Relaxed surfaces of CuY2Te4 (Fd-3m)

Miller indices refer to the conventional cell with roughly a = 12.2 Å. A slab's termination, or an adsorbate's site, needn't be the most stable one. Unless it was free, the lattice is the bulk crystal's, which may come from another functional.

A (100) slab (4 Cu, 16 Te and 8 Y atoms), relaxed in r2SCAN with the first 14 atoms held:
28
Lattice="8.6119 0 0 0 8.6119 0 0 0 25.9794" pbc="T T F"
Te 0.032 0 10.695
Te 4.274 0 10.695
Y 6.459 2.153 10.717
Te 0.032 4.306 10.74
Te 4.274 4.306 10.74
Y 6.459 6.459 10.717
Cu 2.153 4.306 12.24
Te 2.153 2.185 13.74
Te 2.153 6.427 13.74
Y 0 0 13.762
Y 4.306 0 13.762
Te 6.459 2.185 13.785
Te 6.459 6.427 13.785
Cu 6.459 4.306 15.285
Te 2.153 2.152 7.649
Te 6.459 2.191 7.647
Te 6.459 6.421 7.647
Te 2.153 6.46 7.649
Y 0.009 4.306 7.787
Y 4.297 4.306 7.787
Cu 2.153 0 9.077
Cu 6.459 0 15.692
Y 2.153 2.259 16.667
Y 2.153 6.353 16.667
Te 0.073 0 16.912
Te 4.233 0 16.912
Te 4.346 4.306 16.856
Te 8.571 4.306 16.856

A (310) slab (12 Cu, 48 Te and 24 Y atoms), relaxed in r2SCAN:
84
Lattice="12.1791 0 0 0 19.2569 0 0 0 26.8828" pbc="T T F"
Te 10.276 9.768 7.981
Te 9.887 6.983 8.138
Te 0.102 12.894 8.074
Te 6.139 2.466 8.391
Te 0.227 2.925 8.439
Te 6.892 19.016 8.357
Te 5.961 12.395 8.507
Y 3.023 12.788 8.695
Te 9.129 15.663 8.928
Y 3.135 2.88 9.005
Te 3.114 5.753 9.503
Te 3.302 15.552 9.482
Y 0.101 5.725 9.614
Y 6.336 15.128 9.752
Cu 11.145 14.336 9.859
Te 0.026 18.301 10.388
Te 6.181 8.506 10.505
Y 11.969 11.252 10.509
Y 9.18 18.175 10.549
Y 9.192 8.653 10.592
Cu 6.831 3.125 10.697
Te 6.11 18.054 10.863
Te 0.11 8.39 10.975
Cu 1.591 16.42 11.156
Te 9.011 1.882 11.3
Cu 4.556 6.7 11.348
Te 2.924 11.437 11.335
Y 12.052 1.904 11.35
Y 6.048 11.357 11.396
Te 9.116 11.604 11.496
Te 2.945 1.818 11.681
Te 0.038 14.45 12.266
Te 12.007 4.752 12.421
Cu 4.563 0.01 12.506
Te 5.977 4.732 12.463
Y 3.14 14.338 12.475
Cu 1.576 9.585 12.632
Te 6.183 14.196 12.559
Y 2.86 4.701 12.667
Te 3.132 17.269 13.278
Te 3.136 7.707 13.406
Y 0.085 17.411 13.374
Y 6.174 7.623 13.509
Te 9.226 17.327 13.477
Te 9.221 7.765 13.604
Y 8.949 1.076 14.216
Te 0.093 10.838 14.324
Cu 7.666 15.449 14.251
Te 12.067 1.045 14.42
Cu 10.653 5.767 14.376
Y 9.229 10.696 14.408
Te 5.917 1.025 14.461
Te 6.128 10.584 14.616
Te 9.034 3.96 15.202
Te 3.027 13.43 15.387
Y 5.962 3.873 15.533
Te 9.014 13.597 15.547
Y 12.138 13.677 15.487
Cu 10.645 18.334 15.534
Te 2.921 3.895 15.583
Cu 7.681 8.614 15.726
Te 6.2 16.644 15.908
Te 0.02 6.98 16.019
Cu 0.741 2.652 16.186
Y 3.091 6.859 16.334
Y 3.102 16.381 16.29
Y 5.879 13.782 16.374
Te 0.091 16.528 16.377
Te 6.115 6.733 16.495
Cu 5.055 10.698 17.024
Y 0.247 9.906 17.131
Y 6.191 0.052 17.268
Te 9.204 0.024 17.38
Te 9.391 9.482 17.401
Y 9.225 2.897 17.878
Te 3.04 9.371 17.954
Y 9.113 12.246 18.188
Te 6.317 2.852 18.443
Te 12.051 12.639 18.376
Te 0.05 3.311 18.492
Te 0.803 6.018 18.525
Te 3.798 18.051 18.744
Te 6.192 12.139 18.809
Te 4.187 15.266 18.902

A (211) slab (10 Cu, 40 Te and 20 Y atoms), relaxed in r2SCAN with the first 20 atoms held:
70
Lattice="8.6119 0 0 0 21.0948 0 0 0 27.7672" pbc="T T F"
Te 4.338 5.287 12.622
Te 8.58 5.287 12.622
Y 0 10.547 12.641
Y 4.306 10.547 12.641
Te 0.032 15.808 12.659
Te 4.274 15.808 12.659
Te 6.459 1.745 13.847
Te 2.153 1.719 13.884
Y 2.153 7.032 13.884
Te 2.153 12.345 13.884
Te 6.459 12.318 13.921
Cu 2.153 14.942 13.884
Y 6.459 17.579 13.884
Cu 2.153 20.216 13.884
Y 0 3.516 15.127
Y 4.306 3.516 15.127
Te 4.338 8.776 15.145
Te 8.58 8.776 15.145
Te 0.032 19.35 15.108
Te 4.274 19.35 15.108
Te 3.708 19.117 7.482
Te 4.819 7.682 7.774
Te 2.01 16.985 8.005
Te 1.759 5.107 8.847
Te 7.239 6.431 8.792
Te 6.538 15.801 8.875
Y 6.429 9.786 9.313
Y 2.434 0.001 9.379
Cu 2.891 7.294 9.421
Y 4.629 4.929 9.501
Te 8.594 1.548 9.808
Te 4.473 11.995 9.895
Te 8.456 11.975 9.863
Te 4.503 1.997 10.045
Y 4.356 17.494 10.102
Y 8.555 17.539 10.26
Cu 2.158 11.222 10.527
Cu 6.562 6.153 11.327
Te 2.132 8.743 11.338
Y 6.466 14.034 11.343
Te 6.434 19.386 11.311
Cu 6.606 0.917 11.379
Y 1.864 3.338 11.357
Te 2.174 19.185 11.543
Te 6.428 8.628 11.941
Te 6.428 5.436 15.826
Te 2.174 15.973 16.225
Y 6.466 0.03 16.424
Te 2.132 5.321 16.429
Cu 6.562 7.91 16.44
Y 1.864 10.725 16.41
Cu 6.606 13.146 16.389
Te 6.434 15.772 16.456
Cu 2.158 2.841 17.24
Y 8.555 17.619 17.507
Te 4.503 12.066 17.722
Y 4.356 17.664 17.665
Te 4.473 2.069 17.872
Te 8.456 2.089 17.904
Te 8.594 12.515 17.959
Cu 2.891 6.769 18.346
Y 4.629 9.134 18.266
Y 2.434 14.062 18.389
Y 6.429 4.277 18.455
Te 1.759 8.956 18.92
Te 6.538 19.357 18.892
Te 7.239 7.632 18.975
Te 2.01 18.173 19.762
Te 4.819 6.382 19.993
Te 3.708 16.041 20.285

A (311) slab (6 Cu, 24 Te and 12 Y atoms), relaxed in r2SCAN with the first 18 atoms held:
42
Lattice="8.6119 0 0 -4.306 14.2813 0 0 0 26.371" pbc="T T F"
Te 2.153 8.42 11.322
Te -0.032 1.289 11.377
Te 4.338 1.289 11.377
Te -2.153 8.4 11.363
Cu 6.459 5.842 11.815
Y 2.153 3.246 12.274
Y 0 10.386 12.274
Y 4.306 10.386 12.274
Cu 6.459 0.649 12.733
Te -0.032 5.203 13.172
Te 4.338 5.203 13.172
Te -2.153 12.353 13.226
Te 2.153 12.372 13.186
Y 2.153 7.141 14.11
Te 2.153 1.909 15.035
Te 6.459 1.928 14.994
Te -0.032 9.078 15.049
Te 4.338 9.078 15.049
Te 6.459 0.852 7.338
Te 2.153 0.852 7.67
Y -0.103 2.592 8.738
Y 4.408 2.592 8.738
Cu 2.153 13.066 8.727
Y -2.153 9.886 8.903
Te 2.153 4.572 9.411
Te 6.459 4.76 9.387
Te 0.048 11.665 9.375
Te 4.258 11.665 9.375
Y -2.153 13.7 10.377
Cu 2.153 5.931 11.528
Cu -2.153 13.55 15.6
Cu -2.153 7.994 15.71
Y 2.153 11.126 15.882
Y -0.005 3.879 16.047
Y 4.311 3.879 16.047
Te 2.153 5.805 16.878
Te 6.459 5.866 16.904
Te -0.053 12.852 16.983
Te 4.359 12.852 16.983
Y 6.459 0.468 17.556
Te -0.764 2.8 18.944
Te 5.07 2.8 18.944
